Relaxed surfaces of La3Sc2Ga3O12 (Ia-3d)

Miller indices refer to the conventional cell with roughly a = 12.8 Å. A slab's termination, or an adsorbate's site, needn't be the most stable one. Unless it was free, the lattice is the bulk crystal's, which may come from another functional.

A (321) slab (36 Ga, 36 La, 144 O and 24 Sc atoms), relaxed in PBEsol with the first 107 atoms held:
240
Lattice="11.0833 0 0 -3.6944 27.6466 0 0 0 27.2345" pbc="T T F"
O 4.65 6.82 11.491
O 2.739 14.918 11.5
Sc 0 2.962 11.668
Sc 5.542 2.962 11.668
Ga 6.465 6.418 11.668
O 0.956 11.061 11.677
Ga 8.312 13.33 11.668
Sc -1.847 16.785 11.668
Sc 3.694 16.785 11.668
Ga -0.924 20.241 11.668
O 6.433 22.51 11.659
Ga 0.924 27.153 11.668
O 4.65 18.653 11.836
O 2.739 26.751 11.845
O 6.835 4.604 11.914
O 4.19 24.269 11.89
O 9.79 4.578 12.049
O 9.732 7.717 11.995
La 2.771 5.184 12.095
La 0.924 8.64 12.095
O 6.498 13.212 12.091
Ga 6.465 19.007 12.095
Ga 4.618 22.463 12.095
O 6.037 10.175 12.202
O 9.33 11.862 12.214
O 3.788 12.268 12.292
O 1.941 17.786 12.262
O 8.741 14.93 12.529
O 7.483 17.516 12.574
O -0.891 23.876 12.841
O 5.448 26.687 12.808
O 9.79 1.824 12.877
O 0.495 13.839 12.907
O 6.835 1.928 12.967
Ga 10.16 6.171 12.951
La 8.312 9.627 12.951
La 2.771 19.994 12.951
Ga 0.924 23.45 12.951
O 6.893 7.499 13.129
O 4.249 3.57 13.213
O -0.094 26.822 13.198
O 1.293 3.44 13.258
O 0.891 6.478 13.264
La 2.771 1.481 13.378
La 4.618 8.393 13.378
Sc 0 11.849 13.378
Sc 5.542 11.849 13.378
La 6.465 15.304 13.378
La -2.771 22.216 13.378
Sc -1.847 25.672 13.378
Sc 3.694 25.672 13.378
O -0.891 17.219 13.492
O 6.835 20.127 13.543
O -1.293 20.257 13.498
O 4.19 16.198 13.627
O 7.483 24.522 13.558
Ga 10.16 0.247 13.806
La 8.312 3.703 13.806
O -0.495 9.858 13.849
La 2.771 14.07 13.806
Ga 0.924 17.526 13.806
O 4.249 21.769 13.789
O 1.293 21.873 13.879
O 1.941 24.657 13.948
O -2.803 27.468 13.915
O 3.6 6.181 14.182
O 2.343 8.767 14.227
O 9.142 5.911 14.494
O 7.295 11.429 14.464
O 1.753 11.835 14.542
O 5.046 13.522 14.554
Ga 6.465 1.234 14.661
Ga 4.618 4.69 14.661
O 4.586 10.486 14.665
La -0.924 15.058 14.661
La 8.312 18.513 14.661
O 1.293 19.119 14.708
O 1.352 15.98 14.761
O 4.249 19.093 14.842
O 6.433 5.044 14.92
O 4.65 24.592 14.911
O 3.199 27.075 14.866
O 4.65 1.187 15.097
Ga 0.924 3.456 15.088
Sc 1.847 6.912 15.088
Sc 7.389 6.912 15.088
Ga 2.771 10.367 15.088
O -0.956 12.636 15.079
Ga 4.618 17.279 15.088
Sc 0 20.735 15.088
Sc 5.542 20.735 15.088
Ga 6.465 24.191 15.088
O 8.345 8.779 15.257
O 7.884 14.395 15.31
O 6.433 16.877 15.266
O 6.835 22.377 15.335
O -1.352 25.49 15.415
O 10.192 3.338 15.511
Ga -0.924 9.133 15.516
Ga 8.312 12.589 15.516
O -1.293 22.351 15.469
La 2.771 22.957 15.516
La 0.924 26.412 15.516
O 9.732 0.301 15.622
O 1.941 1.989 15.635
O 7.483 2.394 15.713
O 5.636 7.913 15.682
Ga 0.709 8.991 7.914
La 4.21 10.307 8.026
O 0.638 11.342 8.035
O 0.888 16.015 8.017
O -0.56 19.234 8.211
O -2.698 20.994 8.292
Ga -0.903 21.02 8.341
O 2.819 8.813 8.394
O 3.243 14.192 8.38
Sc 7.237 12.891 8.536
Sc 1.772 12.764 8.597
Ga 2.58 15.84 8.59
O 6.095 17.717 8.624
O 6.291 14.484 8.684
O 5.643 21.606 8.745
O 2.885 23.003 8.748
Ga 4.684 23.098 8.734
La -0.995 15.131 8.827
O 1.995 0.32 8.94
La 8.224 18.78 8.91
O 0.127 22.331 8.853
O 2.408 19.915 9.034
O 10.089 6.162 9.233
O 4.982 24.781 9.201
O 6.001 11.63 9.297
O 5.305 8.994 9.375
Ga 6.44 16.187 9.506
La 4.597 19.588 9.467
La 2.857 2.215 9.626
O 3.128 11.711 9.603
O 3.169 17.158 9.632
O 8.344 16.333 9.747
O -3.112 23.774 9.728
Ga 0.596 5.722 9.837
O -0.162 9.03 9.802
O 8.694 13.219 9.759
La 0.95 18.391 9.804
O 0.491 13.507 9.862
Sc 1.847 21.706 9.884
Sc 7.416 21.924 9.933
La 8.289 4.267 10.01
La -0.788 11.185 9.989
Sc 9.176 7.782 10.073
Sc 3.647 7.871 10.067
La 2.709 25.004 10.129
O 6.925 2.483 10.209
O 9.705 2.606 10.247
O 7.503 6.771 10.186
O 8.253 9.759 10.238
O 1.222 4.128 10.305
La -0.958 24.159 10.329
O 0.596 25.944 10.286
O 6.521 27.262 10.263
Ga -2.755 27.536 10.346
O 1.891 6.902 10.419
Ga 6.44 10.041 10.395
La 4.626 13.598 10.428
O 6.9 19.782 10.482
O 4.055 3.908 10.563
O -0.141 16.017 10.732
O -1.388 18.599 10.852
O 5.449 15.754 11.034
La 8.391 0.865 11.131
O 3.628 21.285 11.062
O -1.921 21.663 11.099
La 6.5 25.089 11.098
O 0.863 20.299 11.237
O 1.379 23.312 11.167
Ga 0.908 14.622 11.332
O 4.259 1.279 11.357
O 1.387 1.469 11.353
O 3.195 9.284 11.39
Ga 2.773 11.075 11.367
O -2.276 25.966 11.369
O 1.366 5.05 15.903
O 0.04 7.664 15.939
O 7.025 19.826 16.209
O 4.178 3.958 16.314
Ga -0.893 23.938 16.3
O 3.044 14.023 16.379
O -1.989 16.833 16.429
O -1.196 19.574 16.444
O 1.5 21.163 16.438
La -2.782 27.609 16.429
Ga 4.929 13.617 16.48
O 3.47 17.085 16.493
La 6.453 10.11 16.583
La 4.674 26.397 16.615
O 0.271 14.606 16.708
Sc 1.917 15.691 16.689
Sc 7.246 15.718 16.68
La 2.653 19.253 16.746
O 6.828 25.185 16.667
O 2.925 7.222 16.794
O -1.037 10.595 16.821
O 2.246 10.648 16.804
La 0.8 12.229 16.804
O 4.383 21.394 16.781
O 0.918 24.267 16.798
Sc 3.725 2.086 16.872
Sc 9.195 2.174 16.897
La 10.06 5.573 16.862
O 7.91 6.279 16.916
O 6.181 12.357 16.864
O 8.761 11.29 16.962
Ga -0.636 17.902 16.958
La -2.849 21.378 17.121
La 6.558 4.484 17.343
Ga 4.692 7.605 17.296
O -0.428 27.575 17.307
O 5.663 15.086 17.359
O 1 17.588 17.505
O 2.363 26.618 17.612
O 8.712 3.773 17.832
O -1.872 23.545 17.822
O -0.109 1.533 17.854
La 2.803 5.237 17.9
Ga 4.958 22.718 17.857
O 3.691 24.011 17.945
O 8.234 0.581 18.042
Ga 6.483 0.789 18.032
O 5.382 2.107 18.122
O 5.241 9.116 18.129
O 4.988 5.989 18.204
Sc 7.694 24.572 18.325
O 2.581 2.786 18.364
Ga 0.782 2.962 18.426
Sc 1.867 24.91 18.411
O 0.479 4.695 18.636
O 6.587 22.81 18.556
Ga -0.749 26.525 18.746
O -2.527 26.278 18.776
O 0.473 25.561 19.584

A (100) slab (24 Ga, 24 La, 96 O and 16 Sc atoms), relaxed in PBEsol with the first 60 atoms held:
160
Lattice="12.7979 0 0 0 12.7979 0 0 0 28.4379" pbc="T T F"
O 1.947 0.399 12.276
O 10.85 6 12.276
O 4.451 6.798 12.276
O 8.346 12.399 12.276
O 12.107 1.947 12.568
O 0.691 4.451 12.568
O 7.09 8.346 12.568
O 5.708 10.85 12.568
Sc 0 0 12.967
Sc 6.399 0 12.967
Ga 3.199 1.6 12.967
La 9.598 1.6 12.967
La 3.199 4.799 12.967
Ga 9.598 4.799 12.967
Sc 0 6.399 12.967
Sc 6.399 6.399 12.967
Ga 3.199 7.999 12.967
La 9.598 7.999 12.967
La 3.199 11.198 12.967
Ga 9.598 11.198 12.967
O 7.09 1.947 13.366
O 5.708 4.451 13.366
O 12.107 8.346 13.366
O 0.691 10.85 13.366
O 4.451 0.399 13.657
O 8.346 6 13.657
O 1.947 6.798 13.657
O 10.85 12.399 13.657
O 2.509 2.801 14.219
O 10.289 3.598 14.219
O 3.89 9.2 14.219
O 8.908 9.997 14.219
La 0 3.199 14.567
Ga 6.399 3.199 14.567
Ga 0 9.598 14.567
La 6.399 9.598 14.567
O 0.399 0.691 14.914
O 12.399 5.708 14.914
O 6 7.09 14.914
O 6.798 12.107 14.914
O 9.2 1.252 15.476
O 3.598 5.147 15.476
O 9.997 7.651 15.476
O 2.801 11.546 15.476
O 5.147 2.509 15.768
O 7.651 3.89 15.768
O 1.252 8.908 15.768
O 11.546 10.289 15.768
Ga 1.6 0 16.166
La 4.799 0 16.166
Ga 7.999 0 16.166
La 11.198 0 16.166
Sc 3.199 3.199 16.166
Sc 9.598 3.199 16.166
La 1.6 6.399 16.166
Ga 4.799 6.399 16.166
La 7.999 6.399 16.166
Ga 11.198 6.399 16.166
Sc 3.199 9.598 16.166
Sc 9.598 9.598 16.166
O 10.461 3.008 7.834
O 4.062 9.79 7.834
La 12.519 3.154 8.13
La 6.12 9.643 8.13
O 12.551 0.776 8.526
O 6.152 12.022 8.526
Ga 5.748 2.482 8.603
O 0.354 5.445 8.638
O 6.753 7.353 8.638
Ga 12.147 10.316 8.603
O 4.174 1.483 8.888
O 10.573 11.315 8.888
O 7.455 2.308 9.175
O 5.019 4.048 9.184
O 9.139 5.199 9.204
O 2.74 7.599 9.204
O 11.418 8.75 9.184
O 1.056 10.489 9.175
Sc 9.512 3.218 9.505
Sc 3.113 9.58 9.505
Ga 11.283 0.127 9.687
Ga 1.53 6.338 9.739
Ga 7.929 6.459 9.739
Ga 4.885 12.671 9.687
La 11.187 6.221 9.833
La 4.788 6.577 9.833
La 1.562 0.128 9.871
Sc 3.231 3.27 9.942
Sc 9.63 9.528 9.942
La 7.961 12.67 9.871
O 1.307 2.585 10.085
O 7.706 10.213 10.085
O 11.477 3.755 10.189
O 5.078 9.043 10.189
O 9.897 1.168 10.259
O 3.498 11.63 10.259
O 2.813 5.128 10.46
O 9.212 7.67 10.46
O 6.035 0.639 10.979
O 6.747 5.707 11.008
O 0.348 7.091 11.008
O 12.434 12.159 10.979
Ga -0.001 3.204 11.378
Ga 6.398 9.594 11.378
La 6.534 3.3 11.466
La 0.135 9.498 11.466
O 3.93 2.767 11.678
O 8.878 3.575 11.677
O 2.48 9.223 11.677
O 10.329 10.031 11.678
O 11.539 2.521 16.488
O 1.219 3.863 16.499
O 7.618 8.935 16.499
O 5.14 10.277 16.488
O 2.825 1.227 16.796
O 9.978 5.149 16.808
O 3.579 7.649 16.808
O 9.224 11.571 16.796
O 6.875 0.764 17.4
O 5.996 5.729 17.375
O 12.395 7.069 17.375
O 0.476 12.034 17.4
Ga 12.78 3.19 17.834
Ga 6.381 9.608 17.834
O 3.882 3.611 18.04
O 10.281 9.187 18.04
O 8.952 2.871 18.129
La 6.318 3.248 18.051
La 12.717 9.55 18.051
O 2.553 9.926 18.129
O 10.851 0.528 18.577
O 1.986 5.906 18.579
O 8.385 6.892 18.579
O 4.452 12.27 18.577
O 0.708 1.838 18.8
O 7.107 10.96 18.8
Ga 9.302 1.331 18.929
O 11.997 4.466 18.875
O 5.598 8.332 18.875
Ga 2.903 11.467 18.929
Sc 6.397 0.021 19.223
Sc 6.384 6.435 19.23
Sc 12.783 6.363 19.23
Sc 12.796 12.777 19.223
La 9.621 4.926 19.277
La 3.222 7.872 19.277
Ga 3.248 4.773 19.39
Ga 9.647 8.025 19.39
La 3.093 1.754 19.494
La 9.492 11.044 19.494
O 5.479 1.75 19.572
O 7.316 4.688 19.583
O 0.917 8.11 19.583
O 11.878 11.048 19.572
O 4.499 6.034 19.898
O 10.898 6.764 19.898
O 8.284 0.382 20.02
O 1.885 12.415 20.02
O 2.65 3.595 20.602
O 9.049 9.203 20.602

A (332) slab (48 Ga, 48 La, 192 O and 32 Sc atoms), relaxed in PBEsol with the first 144 atoms held:
320
Lattice="18.099 0 0 0 21.2229 0 0 0 28.3087" pbc="T T F"
Sc 0 1.929 11.913
Sc 9.049 1.929 11.913
La 6.787 7.235 11.913
La 15.837 7.235 11.913
Sc 0 12.541 11.913
Sc 9.049 12.541 11.913
La 2.262 17.847 11.913
La 11.312 17.847 11.913
O 15.44 4.842 12.303
Ga 1.131 5.306 12.254
La 10.181 5.306 12.254
O 12.479 9.564 12.344
O 2.659 15.453 12.303
La 7.918 15.917 12.254
Ga 16.968 15.917 12.254
O 5.62 20.175 12.344
O 5.414 9.212 12.406
O 12.685 19.823 12.406
O 10.915 1.19 12.547
O 7.184 11.801 12.547
O 3.755 2.974 12.633
O 2.866 5.915 12.581
O 14.344 13.585 12.633
O 15.233 16.526 12.581
La 5.656 1.447 12.936
Ga 14.705 1.447 12.936
O 0.77 3.603 12.93
Ga 3.394 12.058 12.936
La 12.443 12.058 12.936
O 17.329 14.214 12.93
O 7.954 0.597 13.119
O 13.368 2.733 13.143
O 17.893 6.284 13.114
O 8.161 8.873 13.124
O 10.145 11.209 13.119
O 4.731 13.345 13.143
O 0.206 16.896 13.114
O 9.938 19.485 13.124
O 16.44 2.087 13.198
O 1.659 12.698 13.198
Sc 4.525 4.823 13.277
Sc 13.574 4.823 13.277
Ga 6.787 10.129 13.277
Ga 15.837 10.129 13.277
Sc 4.525 15.435 13.277
Sc 13.574 15.435 13.277
Ga 2.262 20.741 13.277
Ga 11.312 20.741 13.277
O 0.889 0.773 13.43
O 9.256 3.362 13.44
O 13.781 6.913 13.411
O 10.708 7.56 13.356
O 1.095 9.049 13.435
O 17.21 11.385 13.43
O 8.843 13.974 13.44
O 4.318 17.525 13.411
O 7.39 18.171 13.356
O 17.004 19.661 13.435
O 8.279 6.044 13.624
La 3.394 8.2 13.618
Ga 12.443 8.2 13.618
O 9.82 16.655 13.624
Ga 5.656 18.811 13.618
La 14.705 18.811 13.618
O 5.295 6.673 13.921
O 12.804 17.284 13.921
O 6.184 3.732 13.973
O 16.234 8.457 14.007
O 11.915 14.343 13.973
O 1.865 19.068 14.007
O 3.636 0.435 14.148
O 14.463 11.046 14.148
O 14.669 0.083 14.21
O 3.43 10.694 14.21
Ga 7.918 4.341 14.3
La 16.968 4.341 14.3
O 11.709 4.805 14.251
La 1.131 14.953 14.3
Ga 10.181 14.953 14.3
O 6.39 15.417 14.251
La 2.262 2.412 14.641
La 11.312 2.412 14.641
Sc 0 7.717 14.641
Sc 9.049 7.717 14.641
La 6.787 13.023 14.641
La 15.837 13.023 14.641
Sc 0 18.329 14.641
Sc 9.049 18.329 14.641
O 11.709 0.018 15.032
Ga 7.918 0.482 14.982
La 16.968 0.482 14.982
O 6.39 10.63 15.032
La 1.131 11.094 14.982
Ga 10.181 11.094 14.982
O 3.636 4.389 15.134
O 14.669 4.741 15.072
O 14.463 15 15.134
O 3.43 15.352 15.072
O 6.184 1.092 15.309
O 1.865 6.978 15.275
O 11.915 11.703 15.309
O 16.234 17.589 15.275
O 12.804 8.762 15.362
O 5.295 19.373 15.362
Ga 5.656 7.235 15.664
La 14.705 7.235 15.664
O 9.82 9.391 15.658
La 3.394 17.847 15.664
Ga 12.443 17.847 15.664
O 8.279 20.002 15.658
O 9.256 1.461 15.843
O 17.004 6.385 15.847
O 8.843 12.072 15.843
O 1.095 16.997 15.847
O 0.889 4.05 15.853
O 7.39 7.875 15.926
O 4.318 8.521 15.872
O 17.21 14.662 15.853
O 10.708 18.487 15.926
O 13.781 19.133 15.872
Sc 4.525 0 16.006
Sc 13.574 0 16.006
Ga 2.262 5.306 16.006
Ga 11.312 5.306 16.006
Sc 4.525 10.611 16.006
Sc 13.574 10.611 16.006
Ga 6.787 15.917 16.006
Ga 15.837 15.917 16.006
O 13.368 2.09 16.139
O 16.44 2.736 16.085
O 4.731 12.701 16.139
O 1.659 13.348 16.085
O 7.954 4.226 16.164
O 9.938 6.561 16.159
O 0.206 9.151 16.168
O 10.145 14.838 16.164
O 8.161 17.173 16.159
O 17.893 19.762 16.168
La 5.656 3.376 16.347
Ga 14.705 3.376 16.347
Ga 3.394 13.988 16.347
La 12.443 13.988 16.347
O 0.77 1.22 16.353
O 17.329 11.832 16.353
O 1.974 6.852 8.445
O 16.301 17.709 8.395
O 17.511 20.485 8.363
O 0.283 8.944 8.471
O 3.335 9.989 8.618
Ga 2.132 8.668 8.732
Ga 15.992 19.477 8.722
O 14.589 20.614 8.671
O 11.592 14.239 8.781
La 1.054 3.725 9.109
La 17.046 14.179 9.095
La 11.273 12.059 9.218
La 15.679 1.312 9.431
Sc 0.08 6.981 9.405
La 2.471 11.963 9.419
Sc 8.988 17.439 9.406
Sc 18.014 17.433 9.456
O 3.2 3.769 9.581
O 14.916 14.426 9.593
La 1.181 20.89 9.643
O 12.031 0.233 9.735
O 14.563 3.26 9.697
O 16.57 5.867 9.699
O 11.708 9.893 9.715
La 16.86 10.159 9.706
O 5.988 10.974 9.738
O 3.58 13.892 9.722
O 1.556 16.431 9.714
Ga 5.478 16.83 9.83
O 9.955 19.053 9.946
Ga 10.403 20.839 9.91
Ga 7.632 10.361 9.999
O 5.117 7.732 10.146
La 3.593 6.134 10.197
O 9.176 11.311 10.172
La 14.497 16.76 10.164
O 12.916 18.321 10.161
O 17.266 3.061 10.269
O 13.976 7.686 10.308
O 0.84 13.668 10.296
O 4.179 18.328 10.333
O 8.91 0.387 10.433
O 1.573 1.84 10.419
O 1.087 5.485 10.426
O 8.036 8.684 10.358
Ga 11.311 14.871 10.443
O 16.981 16.056 10.409
O 4.396 0.944 10.519
Ga 15.809 4.34 10.521
Sc 4.623 9.589 10.474
O 13.501 11.758 10.453
O 16.478 12.433 10.463
Ga 2.314 14.932 10.545
O 9.957 16.22 10.535
O 7.568 17.772 10.534
Sc 13.494 20.191 10.459
Ga 12.597 6.587 10.62
O 10.902 7.054 10.599
Sc 13.388 9.656 10.644
O 0.322 18.89 10.692
O 2.536 8.518 10.769
O 0.663 10.859 10.808
O 15.534 19.154 10.778
Sc 4.437 20.202 10.811
O 17.421 0.265 10.916
Ga 3.403 2.439 10.869
La 12.362 2.52 10.892
O 10.305 3.229 10.947
O 8.164 5.504 10.891
O 17.724 8.239 10.886
Ga 14.69 13.091 10.873
La 5.748 13.227 10.897
O 7.852 13.924 10.934
Ga 6.982 4.223 11.083
O 14.4 0.766 11.207
O 3.653 11.382 11.208
O 7.106 2.486 11.302
O 10.965 13.207 11.276
O 12.654 4.946 11.391
O 5.389 5.087 11.381
O 12.652 15.788 11.384
La 10.107 9.093 11.471
O 15.45 9.725 11.452
O 5.576 15.627 11.452
O 2.559 20.265 11.489
Ga 1.055 9.209 11.646
Ga 17.042 19.812 11.644
La 8.018 19.838 11.767
O 3.765 1.891 16.472
O 15.181 9.482 16.623
O 2.91 20.012 16.591
O 2.647 10.421 16.712
O 14.257 12.436 16.692
O 15.47 21.04 16.725
O 10.926 3.686 16.787
O 12.685 6.231 16.812
O 7.175 14.27 16.765
O 5.408 16.812 16.821
O 5.591 5.837 16.867
O 12.529 16.525 16.98
Ga 16.955 10.137 17.068
La 7.947 10.202 17.073
Ga 1.283 20.829 17.157
La 10.093 20.729 17.292
Sc 9.075 2.781 17.399
La 11.351 8.239 17.436
Sc 0.03 3.136 17.458
La 2.062 8.248 17.523
Sc 9.109 13.423 17.503
Sc 18.01 13.691 17.483
La 6.788 18.864 17.545
La 16.058 19.005 17.454
O 2.782 5.9 17.62
La 7.83 6.112 17.708
O 15.569 16.577 17.667
La 10.054 16.872 17.698
Ga 17.056 6.289 17.807
O 12.651 10.145 17.787
Ga 1.118 16.894 17.771
O 5.54 10.464 17.905
O 5.323 20.841 17.868
O 12.658 21.131 17.932
O 7.137 2.268 17.974
O 14.116 3.957 17.985
O 11.05 12.768 17.994
O 3.923 14.538 18.01
O 15.242 6.904 18.085
O 2.868 17.455 18.088
Ga 3.065 2.242 18.237
O 17.088 4.55 18.232
O 7.816 12.147 18.346
O 0.687 15.267 18.283
O 10.33 1.582 18.36
La 12.411 2.425 18.379
O 0.212 7.41 18.419
La 5.737 13.087 18.361
O 8.1 20.638 18.419
Ga 14.811 13.035 18.505
O 13.594 14.472 18.499
Sc 13.869 16.415 18.47
O 0.137 18.395 18.504
O 2.507 0.5 18.637
O 1.594 3.179 18.566
Sc 4.461 5.687 18.584
Sc 13.567 5.85 18.589
Ga 12.318 11.728 18.633
Sc 4.565 16.406 18.594
Ga 12.684 19.447 18.618
O 4.529 3.521 18.662
Ga 5.445 8.852 18.678
O 9.719 9.567 18.68
O 16.508 13.421 18.663
O 11.018 18.836 18.679
O 0.914 19.62 18.701
Ga 6.712 0.541 18.762
O 16.7 9.996 18.843
O 9.143 14.917 18.896
O 8.886 4.204 19.017
O 7.218 8.431 19
La 14.698 9.208 19.031
O 8.153 17.508 18.964
O 14.071 18.423 19.029
La 3.453 19.699 19.036
O 12.847 7.637 19.145
O 4.164 7.741 19.06
O 5.183 18.224 19.165
Ga 7.66 15.841 19.336
Ga 10.372 5.121 19.413
O 6.328 5.502 19.395
O 9.747 6.85 19.352
O 12.031 4.612 19.591
O 13.864 11.765 19.56
O 6.037 15.173 19.574
Sc 8.919 8.505 19.909
La 6.543 3.306 20.016
O 6.176 1.192 20.36
